Relaxed structures from a DFT study of As on N's site next to a vacancy of Ga in GaN (P63mc)

They can include metastable forms and reference structures, such as a clean host or a free molecule. Learned potentials proposed many of the starting structures, and made any amorphous part.

A periodic cell (AsGa149N149, charge -2, net moment 1 μB), relaxed in HSE06:
299
Lattice="15.9242 0 0 -7.9621 13.7908 0 0 0 15.534" pbc="T T T"
Ga -0.009 1.829 0.003
Ga 3.179 1.836 0.004
Ga 6.366 1.847 0
Ga 12.738 1.84 -0.001
Ga -1.583 4.599 0.007
Ga 1.611 4.559 0.007
Ga 4.783 4.591 0
Ga 11.156 4.605 0.001
Ga -3.149 7.376 0.015
Ga 9.565 7.359 0.001
Ga -4.771 10.121 0.007
Ga 7.963 10.112 -0.001
Ga -6.383 12.87 0.003
Ga -3.209 12.907 0.007
Ga 0.076 7.289 0.08
Ga -1.612 10.213 0.079
N 9.55 1.84 1.948
N 3.179 7.335 1.948
N 6.368 7.351 1.948
N 4.767 10.105 1.943
N -0.021 12.877 1.948
N 3.172 12.867 1.943
N -0.007 1.831 1.958
N 3.176 1.834 1.96
N 6.36 1.842 1.957
N 12.734 1.834 1.955
N -1.602 4.582 1.962
N 1.591 4.576 1.964
N 4.775 4.588 1.957
N 7.961 4.597 1.954
N 11.145 4.596 1.957
N -0.016 7.296 2.035
N -3.189 7.353 1.97
N 9.552 7.354 1.957
N -4.795 10.114 1.962
N -1.652 10.129 2.035
N 7.956 10.112 1.955
N -6.381 12.87 1.958
N -3.204 12.882 1.964
N 6.359 12.866 1.951
N 1.553 10.091 2.134
Ga 3.139 9.197 2.546
Ga 1.572 11.912 2.546
Ga 1.585 0.916 2.592
Ga 4.772 0.923 2.594
Ga 7.958 0.911 2.576
Ga 11.137 0.902 2.572
Ga 14.321 0.91 2.585
Ga -0.005 3.671 2.594
Ga 3.185 3.672 2.594
Ga 6.368 3.677 2.588
Ga 9.552 3.672 2.584
Ga 12.732 3.667 2.591
Ga -1.607 6.415 2.62
Ga 1.601 6.422 2.609
Ga 4.768 6.437 2.576
Ga 7.956 6.437 2.584
Ga 11.143 6.434 2.591
Ga -3.211 9.192 2.62
Ga -0.015 9.185 2.595
Ga 6.349 9.194 2.572
Ga 9.541 9.194 2.591
Ga 4.753 11.938 2.568
Ga 7.948 11.948 2.585
Ga -4.786 11.952 2.594
Ga -1.6 11.967 2.608
N 1.588 0.917 4.547
N 4.772 0.922 4.548
N 7.956 0.928 4.536
N 11.144 0.923 4.533
N 14.328 0.917 4.542
N -0.005 3.671 4.549
N 3.184 3.672 4.548
N 6.369 3.678 4.544
N 9.552 3.678 4.541
N 12.733 3.673 4.546
N 4.781 6.427 4.536
N 7.961 6.434 4.541
N 11.139 6.432 4.548
N 3.199 9.176 4.545
N 6.371 9.19 4.533
N 9.547 9.192 4.546
N -4.786 11.951 4.549
N 1.583 11.974 4.545
N 4.774 11.95 4.53
N 7.957 11.951 4.542
N -1.612 6.419 4.571
N 1.594 6.422 4.562
N -3.21 9.186 4.571
N -0.038 9.172 4.577
N -1.604 11.961 4.562
Ga 1.585 10.109 5.109
Ga -0.006 1.834 5.18
Ga 3.181 1.837 5.183
Ga 6.369 1.839 5.176
Ga 9.552 1.836 5.168
Ga 12.732 1.833 5.174
Ga -1.599 4.586 5.189
Ga 1.59 4.59 5.183
Ga 4.777 4.596 5.176
Ga 7.961 4.597 5.176
Ga 11.143 4.594 5.18
Ga -3.195 7.35 5.194
Ga -0.008 7.345 5.179
Ga 3.189 7.353 5.17
Ga 6.366 7.355 5.168
Ga 9.549 7.354 5.18
Ga -4.791 10.113 5.189
Ga -1.605 10.112 5.179
Ga 4.77 10.107 5.158
Ga 7.953 10.11 5.174
Ga -6.378 12.869 5.18
Ga -3.192 12.874 5.183
Ga 0 12.876 5.17
Ga 3.176 12.869 5.158
Ga 6.359 12.866 5.169
N -0.002 1.837 7.134
N 3.182 1.838 7.136
N 6.367 1.842 7.13
N 9.554 1.843 7.124
N 12.74 1.841 7.129
N -1.594 4.591 7.141
N 1.591 4.587 7.135
N 4.778 4.594 7.13
N 7.963 4.598 7.132
N 11.147 4.598 7.136
N -0.002 7.344 7.134
N 3.19 7.343 7.122
N -3.189 7.353 7.144
N 6.372 7.354 7.124
N 9.555 7.355 7.136
N -4.784 10.116 7.141
N -1.603 10.117 7.134
N 1.594 10.115 7.095
N 4.788 10.117 7.113
N 7.964 10.113 7.129
N -6.373 12.871 7.134
N -3.195 12.876 7.135
N -0.008 12.882 7.122
N 3.193 12.88 7.113
N 6.372 12.873 7.124
Ga 0.005 9.197 7.736
Ga 3.188 9.193 7.724
Ga 1.593 11.956 7.724
Ga 1.59 0.918 7.771
Ga 4.777 0.921 7.77
Ga 7.962 0.922 7.763
Ga 11.146 0.919 7.76
Ga 14.329 0.917 7.767
Ga -0.001 3.675 7.774
Ga 3.186 3.677 7.77
Ga 6.37 3.678 7.768
Ga 9.555 3.677 7.769
Ga 12.738 3.676 7.774
Ga -1.593 6.434 7.77
Ga 1.596 6.432 7.757
Ga 4.779 6.435 7.763
Ga 7.961 6.437 7.769
Ga 11.146 6.436 7.778
Ga -3.187 9.195 7.77
Ga 6.369 9.194 7.76
Ga 9.552 9.195 7.774
Ga -4.78 11.953 7.774
Ga -1.594 11.957 7.757
Ga 4.776 11.952 7.751
Ga 7.958 11.951 7.767
N 1.592 0.92 9.723
N 4.778 0.923 9.72
N 7.964 0.93 9.712
N 11.151 0.931 9.709
N 14.332 0.921 9.719
N 0.001 3.678 9.725
N 3.188 3.677 9.72
N 6.373 3.68 9.72
N 9.559 3.682 9.722
N 12.743 3.683 9.727
N -1.591 6.437 9.72
N 1.599 6.43 9.702
N 4.787 6.433 9.712
N 7.968 6.438 9.722
N 11.152 6.439 9.73
N -3.183 9.195 9.72
N 0.01 9.2 9.689
N 3.21 9.185 9.667
N 6.381 9.192 9.709
N 9.561 9.196 9.727
N -4.777 11.953 9.725
N -1.595 11.961 9.702
N 1.597 11.978 9.667
N 4.783 11.956 9.698
N 7.964 11.952 9.719
Ga 0.013 7.36 10.333
Ga 3.189 7.359 10.341
Ga -1.582 10.122 10.333
Ga 1.628 10.134 10.278
Ga 4.782 10.114 10.339
Ga 0.005 12.873 10.341
Ga 3.188 12.876 10.339
Ga -0.001 1.839 10.361
Ga 3.186 1.84 10.359
Ga 6.374 1.84 10.36
Ga 9.557 1.839 10.359
Ga 12.739 1.841 10.361
Ga -1.587 4.604 10.366
Ga 1.596 4.601 10.359
Ga 4.78 4.601 10.36
Ga 7.965 4.599 10.36
Ga 11.15 4.6 10.365
Ga -3.175 7.361 10.368
Ga 6.371 7.358 10.359
Ga 9.559 7.357 10.365
Ga -4.769 10.115 10.366
Ga 7.964 10.113 10.361
Ga -6.37 12.871 10.361
Ga -3.18 12.873 10.359
Ga 6.366 12.87 10.355
N 1.672 10.16 12.176
N 0 1.84 12.312
N 3.183 1.838 12.308
N 6.371 1.843 12.308
N 9.558 1.843 12.309
N 12.745 1.85 12.31
N -1.583 4.612 12.319
N 1.595 4.593 12.306
N 4.781 4.597 12.308
N 7.967 4.6 12.311
N 11.154 4.605 12.316
N 3.186 7.344 12.276
N -3.167 7.366 12.322
N 0.019 7.362 12.276
N 6.375 7.357 12.309
N 9.565 7.357 12.316
N -4.76 10.114 12.319
N -1.577 10.127 12.275
N 4.802 10.122 12.274
N 7.974 10.113 12.31
N -6.369 12.872 12.312
N -3.188 12.877 12.306
N -0.009 12.879 12.276
N 3.205 12.889 12.274
N 6.376 12.875 12.304
Ga 0.09 9.247 12.834
Ga 1.592 0.92 12.948
Ga 4.78 0.922 12.946
Ga 14.33 0.918 12.947
Ga 3.189 3.679 12.946
Ga 6.372 3.679 12.949
Ga 3.194 9.203 12.945
Ga 4.77 11.948 12.935
Ga 1.604 11.956 12.945
Ga 7.96 11.951 12.947
Ga 7.966 0.909 12.952
Ga 11.15 0.912 12.953
Ga 0.006 3.681 12.951
Ga 9.56 3.678 12.95
Ga 12.749 3.685 12.951
Ga 1.602 6.442 12.95
Ga 4.77 6.445 12.952
Ga 7.965 6.441 12.95
Ga 11.164 6.446 12.956
Ga -1.559 6.462 12.958
Ga -3.145 9.21 12.958
Ga 6.365 9.201 12.953
Ga 9.566 9.199 12.951
Ga -4.772 11.956 12.951
Ga -1.582 11.958 12.95
N 3.309 9.097 14.813
N 1.57 12.108 14.813
N 1.587 0.917 14.901
N 4.763 0.943 14.897
N 11.164 0.939 14.899
N 14.33 0.915 14.899
N 7.943 0.955 14.898
N 0 3.663 14.905
N 3.198 3.655 14.897
N 6.376 3.682 14.899
N 9.564 3.687 14.901
N 12.749 3.687 14.903
N -1.561 6.443 14.915
N 1.63 6.351 14.895
N 4.798 6.402 14.898
N 7.975 6.439 14.901
N 11.171 6.45 14.909
N -3.163 9.218 14.915
N 6.395 9.199 14.899
N 9.568 9.198 14.903
N 4.772 11.95 14.885
N -4.791 11.96 14.905
N -1.648 12.027 14.895
N 7.957 11.953 14.899
As 0.592 9.536 15.127
Ga 9.556 1.83 15.521
Ga 7.966 4.6 15.531
Ga 3.185 7.368 15.512
Ga 6.363 7.361 15.521
Ga 4.725 10.095 15.511
Ga 3.142 12.836 15.511
Ga 0.011 12.866 15.512
Ga 6.347 12.859 15.528

A periodic cell (AsGa149N149, charge -3), relaxed in HSE06:
299
Lattice="15.9242 0 0 -7.9621 13.7908 0 0 0 15.534" pbc="T T T"
Ga 6.367 1.837 0.004
Ga 9.556 1.837 0.004
Ga -1.593 4.595 0.001
Ga 1.592 4.595 0.001
Ga 4.776 4.596 0.007
Ga 7.962 4.596 0.009
Ga 11.147 4.596 0.007
Ga -3.184 7.355 0.005
Ga -0.001 7.355 0.005
Ga 3.183 7.355 0.005
Ga 6.369 7.355 -0.001
Ga 9.555 7.355 -0.001
Ga -1.593 10.115 0.003
Ga 1.592 10.115 0.003
Ga -3.185 12.873 -0.001
Ga -0.001 12.871 0.004
Ga 3.184 12.873 -0.001
N -0.001 1.85 1.93
N 3.194 1.848 1.942
N 12.73 1.848 1.942
N 6.37 7.351 1.945
N 9.553 7.351 1.945
N -4.769 10.113 1.931
N 4.768 10.113 1.931
N 7.962 10.123 1.908
N -6.355 12.886 1.894
N -3.178 12.878 1.945
N 3.177 12.878 1.945
N 6.354 12.886 1.894
N 6.37 1.841 1.957
N 9.553 1.841 1.956
N -1.594 4.6 1.952
N 1.593 4.6 1.952
N 4.778 4.6 1.958
N 7.962 4.598 1.961
N 11.145 4.6 1.958
N -3.185 7.356 1.956
N -0.001 7.356 1.956
N 3.184 7.356 1.956
N -1.591 10.116 1.953
N 1.59 10.116 1.953
N -0.001 12.874 1.955
Ga 7.962 11.984 2.525
Ga 1.591 0.921 2.569
Ga 4.773 0.919 2.597
Ga 7.962 0.921 2.596
Ga 11.151 0.919 2.597
Ga 14.332 0.921 2.569
Ga 0 3.674 2.591
Ga 3.185 3.677 2.596
Ga 6.369 3.679 2.599
Ga 9.554 3.679 2.599
Ga 12.738 3.677 2.596
Ga -1.595 6.436 2.595
Ga 1.594 6.436 2.595
Ga 4.781 6.442 2.597
Ga 7.962 6.444 2.597
Ga 11.142 6.442 2.597
Ga -3.19 9.199 2.594
Ga -0.001 9.197 2.594
Ga 3.189 9.199 2.594
Ga 6.371 9.205 2.561
Ga 9.552 9.205 2.561
Ga -4.784 11.955 2.572
Ga -1.596 11.956 2.597
Ga 1.595 11.956 2.597
Ga 4.783 11.955 2.572
N 7.962 12.021 4.423
N 4.775 0.921 4.545
N 7.962 0.923 4.546
N 11.149 0.921 4.545
N 1.592 0.95 4.497
N 14.331 0.95 4.497
N -0.001 3.69 4.538
N 3.188 3.686 4.542
N 6.371 3.682 4.549
N 9.552 3.682 4.549
N 12.735 3.686 4.542
N -1.593 6.438 4.545
N 1.592 6.438 4.545
N 4.78 6.443 4.546
N 7.962 6.445 4.548
N 11.143 6.443 4.546
N -3.18 9.192 4.538
N -0.001 9.194 4.542
N 3.179 9.192 4.538
N 6.359 9.196 4.492
N 9.564 9.196 4.492
N -4.769 11.941 4.501
N 4.768 11.941 4.501
N -1.592 11.955 4.542
N 1.591 11.955 4.542
Ga 7.962 10.175 5.121
Ga -0.001 1.831 5.167
Ga 3.169 1.833 5.193
Ga 6.363 1.838 5.187
Ga 9.56 1.838 5.187
Ga 12.754 1.833 5.193
Ga -1.594 4.596 5.182
Ga 1.592 4.596 5.182
Ga 4.776 4.605 5.185
Ga 7.962 4.61 5.189
Ga 11.147 4.605 5.185
Ga -3.187 7.362 5.184
Ga -0.001 7.357 5.181
Ga 3.186 7.362 5.184
Ga 6.374 7.388 5.187
Ga 9.55 7.388 5.187
Ga -4.789 10.12 5.183
Ga -1.595 10.117 5.182
Ga 1.594 10.117 5.182
Ga 4.788 10.12 5.183
Ga -6.378 12.882 5.186
Ga -3.208 12.864 5.193
Ga -0.001 12.871 5.185
Ga 3.207 12.864 5.193
Ga 6.376 12.882 5.186
N -6.131 13.018 7.016
N 6.13 13.018 7.016
N 6.372 1.846 7.136
N 9.551 1.846 7.136
N -0.001 1.853 7.118
N 3.207 1.895 7.135
N 12.716 1.895 7.135
N -1.59 4.604 7.134
N 1.589 4.604 7.134
N 4.782 4.61 7.135
N 7.962 4.61 7.141
N 11.142 4.61 7.135
N -3.172 7.349 7.137
N 3.171 7.349 7.137
N 6.35 7.346 7.137
N 9.573 7.346 7.137
N -0.001 7.353 7.134
N -4.701 10.098 7.125
N -1.568 10.11 7.132
N 1.567 10.11 7.132
N 4.7 10.098 7.125
N -3.134 12.868 7.135
N -0.001 12.876 7.134
N 3.133 12.868 7.135
As 7.962 10.805 7.372
Ga 1.594 0.896 7.744
Ga 14.329 0.896 7.744
Ga -4.801 11.959 7.741
Ga 4.8 11.959 7.741
Ga 4.76 0.912 7.751
Ga 7.962 0.921 7.764
Ga 11.163 0.912 7.751
Ga -0.001 3.664 7.762
Ga 3.19 3.693 7.769
Ga 6.369 3.684 7.766
Ga 9.554 3.684 7.766
Ga 12.733 3.693 7.769
Ga -1.589 6.432 7.77
Ga 1.588 6.432 7.77
Ga 4.773 6.441 7.772
Ga 11.15 6.441 7.772
Ga 7.962 6.466 7.772
Ga -3.158 9.195 7.771
Ga -0.001 9.19 7.771
Ga 3.157 9.195 7.771
Ga 6.332 9.206 7.804
Ga 9.591 9.206 7.804
Ga -1.583 11.952 7.768
Ga 1.582 11.952 7.768
N 1.597 0.927 9.713
N 4.778 0.918 9.716
N 7.962 0.918 9.722
N 11.145 0.918 9.716
N 14.326 0.927 9.713
N -0.001 3.676 9.721
N 3.184 3.682 9.726
N 6.368 3.675 9.724
N 9.555 3.675 9.724
N 12.739 3.682 9.726
N -1.589 6.432 9.726
N 1.588 6.432 9.726
N 4.767 6.422 9.729
N 7.962 6.428 9.732
N 11.156 6.422 9.729
N -3.169 9.186 9.73
N -0.001 9.187 9.728
N 3.168 9.186 9.73
N -4.763 11.941 9.715
N -1.584 11.947 9.727
N 1.583 11.947 9.727
N 4.762 11.941 9.715
N 6.327 9.148 9.786
N 9.596 9.148 9.787
N 7.962 11.943 10.11
Ga -0.001 1.818 10.339
Ga 3.177 1.832 10.342
Ga 6.365 1.833 10.349
Ga 9.559 1.833 10.349
Ga 12.746 1.832 10.342
Ga 7.962 10.101 10.338
Ga -6.38 12.857 10.329
Ga -3.192 12.864 10.341
Ga 3.191 12.864 10.341
Ga 6.379 12.857 10.329
Ga -1.59 4.59 10.354
Ga 1.589 4.59 10.354
Ga 4.773 4.591 10.359
Ga 7.962 4.594 10.355
Ga 11.15 4.591 10.359
Ga 6.361 7.339 10.378
Ga 9.562 7.339 10.378
Ga -3.184 7.353 10.358
Ga -0.001 7.352 10.359
Ga 3.183 7.353 10.358
Ga -4.774 10.115 10.363
Ga -1.59 10.112 10.359
Ga 1.589 10.112 10.359
Ga 4.773 10.115 10.363
Ga -0.001 12.87 10.357
N -0.001 1.841 12.303
N 3.194 1.849 12.303
N 6.372 1.838 12.308
N 9.552 1.838 12.308
N 12.73 1.849 12.303
N -1.593 4.597 12.311
N 1.592 4.597 12.311
N 4.777 4.592 12.315
N 7.962 4.587 12.313
N 11.146 4.592 12.315
N -3.182 7.35 12.316
N 3.181 7.35 12.316
N 6.363 7.327 12.333
N 9.56 7.327 12.333
N -0.001 7.353 12.315
N -4.765 10.111 12.324
N -1.588 10.111 12.316
N 1.587 10.111 12.316
N 4.764 10.111 12.324
N 7.962 10.05 12.343
N -6.318 12.898 12.333
N -3.169 12.873 12.303
N -0.001 12.873 12.313
N 3.168 12.873 12.303
N 6.317 12.898 12.333
Ga 7.962 11.949 12.793
Ga 1.599 0.921 12.935
Ga 4.775 0.917 12.935
Ga 7.962 0.919 12.944
Ga 11.148 0.917 12.935
Ga 14.325 0.921 12.935
Ga -0.001 3.671 12.938
Ga 3.185 3.675 12.942
Ga 6.369 3.673 12.946
Ga 9.554 3.673 12.946
Ga 12.738 3.675 12.942
Ga -1.592 6.432 12.948
Ga 1.591 6.432 12.948
Ga -3.184 9.193 12.946
Ga -0.001 9.193 12.95
Ga 3.183 9.193 12.946
Ga 6.366 9.182 12.941
Ga 9.557 9.182 12.941
Ga -4.768 11.957 12.942
Ga -1.591 11.953 12.943
Ga 1.59 11.953 12.943
Ga 4.767 11.957 12.942
Ga 4.772 6.427 12.953
Ga 7.962 6.426 12.955
Ga 11.151 6.427 12.953
N 7.962 11.956 14.829
N 1.595 0.937 14.888
N 4.78 0.921 14.892
N 7.962 0.921 14.9
N 11.143 0.921 14.892
N 14.328 0.937 14.888
N -0.001 3.686 14.892
N 3.186 3.682 14.897
N 6.369 3.677 14.903
N 9.554 3.677 14.903
N 12.737 3.682 14.897
N -1.591 6.435 14.902
N 1.59 6.435 14.902
N 4.771 6.431 14.906
N 7.962 6.428 14.906
N 11.152 6.431 14.906
N -3.176 9.188 14.899
N -0.001 9.192 14.903
N 3.175 9.188 14.899
N 6.358 9.185 14.898
N 9.565 9.185 14.898
N -4.761 11.949 14.894
N 4.76 11.949 14.894
N -1.589 11.952 14.898
N 1.588 11.952 14.898
Ga -0.001 1.842 15.521
Ga 3.185 1.839 15.53
Ga 12.738 1.839 15.53
Ga -4.774 10.114 15.522
Ga 4.773 10.114 15.522
Ga 7.962 10.129 15.486
Ga -6.377 12.87 15.48
Ga 6.376 12.87 15.48

A periodic cell (AsGa149N149, charge -2, net moment 1 μB), relaxed in DD-r2SCAN (18.4% exact exchange):
299
Lattice="15.8551 0 0 -7.9275 13.7309 0 0 0 15.4707" pbc="T T T"
Ga -0.009 1.82 0.002
Ga 3.165 1.828 0.003
Ga 6.339 1.839 -0.001
Ga 1.604 4.537 0.006
Ga -1.577 4.578 0.006
Ga 4.762 4.57 -0.001
Ga 11.107 4.584 0
Ga -3.136 7.344 0.013
Ga 9.523 7.327 0
Ga -4.752 10.077 0.006
Ga -6.356 12.814 0.002
Ga -3.196 12.852 0.006
Ga 0.075 7.248 0.081
Ga -1.613 10.173 0.081
N -0.007 1.823 1.949
N 6.333 1.835 1.948
N 9.508 1.832 1.938
N 12.68 1.827 1.946
N 4.755 4.568 1.948
N 7.926 4.577 1.944
N 11.096 4.576 1.947
N 3.166 7.302 1.938
N 6.341 7.319 1.938
N 9.511 7.322 1.947
N 4.747 10.062 1.933
N 7.921 10.068 1.946
N -6.353 12.814 1.949
N -0.021 12.822 1.938
N 3.16 12.812 1.933
N 6.332 12.81 1.941
N 3.162 1.826 1.95
N -1.595 4.562 1.952
N 1.585 4.556 1.955
N -3.175 7.321 1.96
N -0.016 7.263 2.026
N -4.775 10.07 1.952
N -1.646 10.086 2.026
N -3.19 12.826 1.955
N 1.547 10.048 2.131
Ga 3.127 9.157 2.533
Ga 1.566 11.861 2.533
Ga 1.578 0.912 2.581
Ga 4.751 0.919 2.582
Ga 7.924 0.908 2.564
Ga 11.089 0.898 2.561
Ga 14.259 0.906 2.574
Ga -0.005 3.655 2.582
Ga 3.171 3.656 2.582
Ga 6.34 3.661 2.577
Ga 9.51 3.656 2.572
Ga 12.677 3.651 2.579
Ga -1.601 6.387 2.608
Ga 1.595 6.394 2.597
Ga 4.748 6.409 2.564
Ga 7.921 6.409 2.572
Ga 11.094 6.406 2.58
Ga -0.015 9.146 2.584
Ga -3.198 9.151 2.608
Ga 6.322 9.155 2.561
Ga 9.5 9.154 2.579
Ga -4.765 11.9 2.582
Ga -1.593 11.916 2.597
Ga 4.732 11.887 2.556
Ga 7.914 11.897 2.574
N 1.581 0.913 4.528
N 4.751 0.918 4.529
N 7.921 0.924 4.516
N 11.096 0.92 4.513
N 14.266 0.913 4.522
N -0.005 3.655 4.529
N 3.17 3.656 4.529
N 6.342 3.662 4.524
N 9.511 3.663 4.521
N 12.678 3.657 4.527
N 1.587 6.394 4.542
N 4.76 6.399 4.516
N 7.927 6.406 4.521
N 11.091 6.404 4.528
N 3.186 9.135 4.525
N 6.344 9.15 4.513
N 9.505 9.152 4.527
N -4.765 11.899 4.529
N -1.597 11.909 4.542
N 1.577 11.923 4.525
N 4.753 11.899 4.51
N 7.923 11.899 4.522
N -1.606 6.391 4.551
N -3.196 9.146 4.551
N -0.038 9.132 4.558
Ga 9.51 1.828 5.146
Ga 3.175 7.322 5.147
Ga 6.338 7.323 5.146
Ga 1.579 10.066 5.085
Ga 4.75 10.064 5.135
Ga 0 12.821 5.147
Ga 3.162 12.813 5.135
Ga 6.332 12.81 5.147
Ga -0.006 1.826 5.158
Ga 3.167 1.829 5.161
Ga 6.341 1.831 5.154
Ga 12.677 1.825 5.152
Ga -1.593 4.566 5.167
Ga 1.584 4.57 5.161
Ga 4.756 4.576 5.154
Ga 7.926 4.577 5.154
Ga 11.094 4.574 5.158
Ga -3.181 7.318 5.171
Ga -0.008 7.313 5.157
Ga 9.508 7.322 5.158
Ga -4.77 10.07 5.167
Ga -1.599 10.068 5.157
Ga 7.919 10.067 5.152
Ga -6.35 12.813 5.158
Ga -3.179 12.818 5.161
N -0.002 1.829 7.104
N 3.168 1.83 7.105
N 6.339 1.834 7.1
N 9.513 1.835 7.093
N 12.685 1.833 7.098
N -1.587 4.571 7.11
N 1.584 4.567 7.104
N 4.757 4.574 7.1
N 7.929 4.578 7.101
N 11.098 4.578 7.105
N -3.176 7.321 7.113
N -0.002 7.312 7.104
N 3.176 7.311 7.091
N 6.345 7.322 7.093
N 9.513 7.323 7.105
N -4.763 10.072 7.11
N -1.596 10.074 7.104
N 1.587 10.071 7.064
N 4.768 10.073 7.082
N 7.93 10.069 7.098
N -6.345 12.816 7.104
N -3.181 12.82 7.104
N -0.009 12.826 7.091
N 3.179 12.824 7.082
N 6.345 12.817 7.093
Ga 1.583 0.914 7.738
Ga 4.756 0.917 7.737
Ga 7.928 0.918 7.73
Ga 11.098 0.915 7.727
Ga 14.266 0.913 7.734
Ga -0.001 3.659 7.741
Ga 3.172 3.661 7.737
Ga 6.342 3.662 7.736
Ga 9.513 3.661 7.737
Ga 12.683 3.66 7.742
Ga -1.586 6.406 7.737
Ga 1.589 6.404 7.723
Ga 4.759 6.407 7.73
Ga 7.926 6.409 7.737
Ga 11.097 6.408 7.745
Ga -3.173 9.155 7.737
Ga 0.005 9.157 7.703
Ga 3.175 9.153 7.69
Ga 6.341 9.154 7.727
Ga 9.51 9.155 7.742
Ga -4.76 11.902 7.741
Ga -1.587 11.906 7.723
Ga 1.586 11.904 7.69
Ga 4.755 11.9 7.718
Ga 7.924 11.899 7.734
N 3.196 9.145 9.625
N 0.01 9.16 9.647
N 1.59 11.927 9.625
N 1.585 0.916 9.682
N 4.758 0.919 9.679
N 7.929 0.926 9.67
N 11.102 0.927 9.667
N 14.27 0.917 9.678
N 0.001 3.662 9.684
N 3.174 3.661 9.679
N 6.346 3.664 9.679
N 9.517 3.666 9.681
N 12.688 3.666 9.685
N -1.585 6.409 9.678
N 1.592 6.401 9.661
N 4.766 6.405 9.67
N 7.933 6.41 9.681
N 11.104 6.411 9.689
N -3.17 9.154 9.678
N 6.354 9.152 9.667
N 9.519 9.156 9.685
N -4.757 11.901 9.684
N -1.588 11.91 9.661
N 4.762 11.904 9.657
N 7.929 11.9 9.678
Ga 1.622 10.091 10.232
Ga -0.001 1.831 10.318
Ga 3.172 1.832 10.316
Ga 6.346 1.832 10.316
Ga 9.516 1.831 10.316
Ga 12.684 1.833 10.317
Ga -1.581 4.584 10.323
Ga 1.589 4.58 10.315
Ga 4.76 4.581 10.316
Ga 7.93 4.579 10.317
Ga 11.102 4.58 10.322
Ga -3.161 7.329 10.324
Ga 0.013 7.328 10.287
Ga 3.175 7.327 10.297
Ga 6.343 7.326 10.316
Ga 9.517 7.325 10.322
Ga -4.748 10.071 10.323
Ga -1.576 10.079 10.287
Ga 4.761 10.07 10.295
Ga 7.929 10.069 10.317
Ga -6.343 12.815 10.318
Ga -3.167 12.818 10.315
Ga 0.005 12.817 10.297
Ga 3.174 12.82 10.295
Ga 6.338 12.814 10.312
N 1.665 10.116 12.123
N 0.019 7.329 12.222
N 3.172 7.313 12.224
N -1.572 10.084 12.222
N 4.782 10.079 12.221
N -0.009 12.823 12.224
N 3.191 12.833 12.221
N 0 1.832 12.26
N 3.169 1.83 12.256
N 6.343 1.835 12.256
N 9.517 1.835 12.257
N 12.689 1.842 12.258
N -1.576 4.592 12.267
N 1.588 4.572 12.254
N 4.76 4.577 12.256
N 7.933 4.58 12.26
N 11.105 4.585 12.265
N -3.154 7.334 12.271
N 6.347 7.325 12.257
N 9.523 7.325 12.265
N -4.74 10.071 12.267
N 7.939 10.069 12.258
N -6.341 12.816 12.26
N -3.174 12.821 12.254
N 6.348 12.819 12.253
Ga 0.089 9.206 12.771
Ga 1.585 0.916 12.894
Ga 4.759 0.919 12.893
Ga 7.932 0.905 12.898
Ga 11.102 0.908 12.9
Ga 14.267 0.914 12.893
Ga 0.006 3.665 12.897
Ga 3.175 3.663 12.893
Ga 6.344 3.663 12.895
Ga 9.518 3.662 12.897
Ga 12.693 3.669 12.897
Ga -1.552 6.434 12.904
Ga 1.596 6.414 12.896
Ga 4.749 6.418 12.898
Ga 7.93 6.413 12.897
Ga 11.115 6.418 12.903
Ga -3.132 9.171 12.904
Ga 3.18 9.164 12.891
Ga 6.337 9.161 12.9
Ga 9.524 9.159 12.897
Ga -4.751 11.904 12.897
Ga -1.576 11.907 12.896
Ga 1.598 11.904 12.891
Ga 4.749 11.896 12.881
Ga 7.925 11.899 12.893
N 3.3 9.055 14.75
N 1.564 12.061 14.75
N 1.58 0.913 14.839
N 4.743 0.939 14.835
N 11.116 0.936 14.837
N 14.268 0.911 14.837
N 7.908 0.952 14.835
N 0 3.646 14.843
N 3.184 3.638 14.835
N 6.348 3.666 14.837
N 9.522 3.671 14.839
N 12.694 3.671 14.84
N 1.623 6.322 14.833
N 4.778 6.373 14.835
N 7.94 6.411 14.839
N 11.123 6.422 14.847
N 6.368 9.159 14.837
N 9.526 9.158 14.84
N -4.77 11.908 14.843
N 4.753 11.898 14.822
N 7.923 11.902 14.837
N -1.642 11.977 14.833
N -1.555 6.413 14.852
N -3.151 9.179 14.852
As 0.561 9.479 15.051
Ga 3.172 7.336 15.448
Ga 4.704 10.052 15.447
Ga 0.011 12.811 15.448
Ga 3.13 12.779 15.447
Ga 9.514 1.822 15.457
Ga 12.683 1.832 15.469
Ga 7.931 4.58 15.467
Ga 6.335 7.329 15.457
Ga 7.928 10.068 15.469
Ga 6.32 12.803 15.464
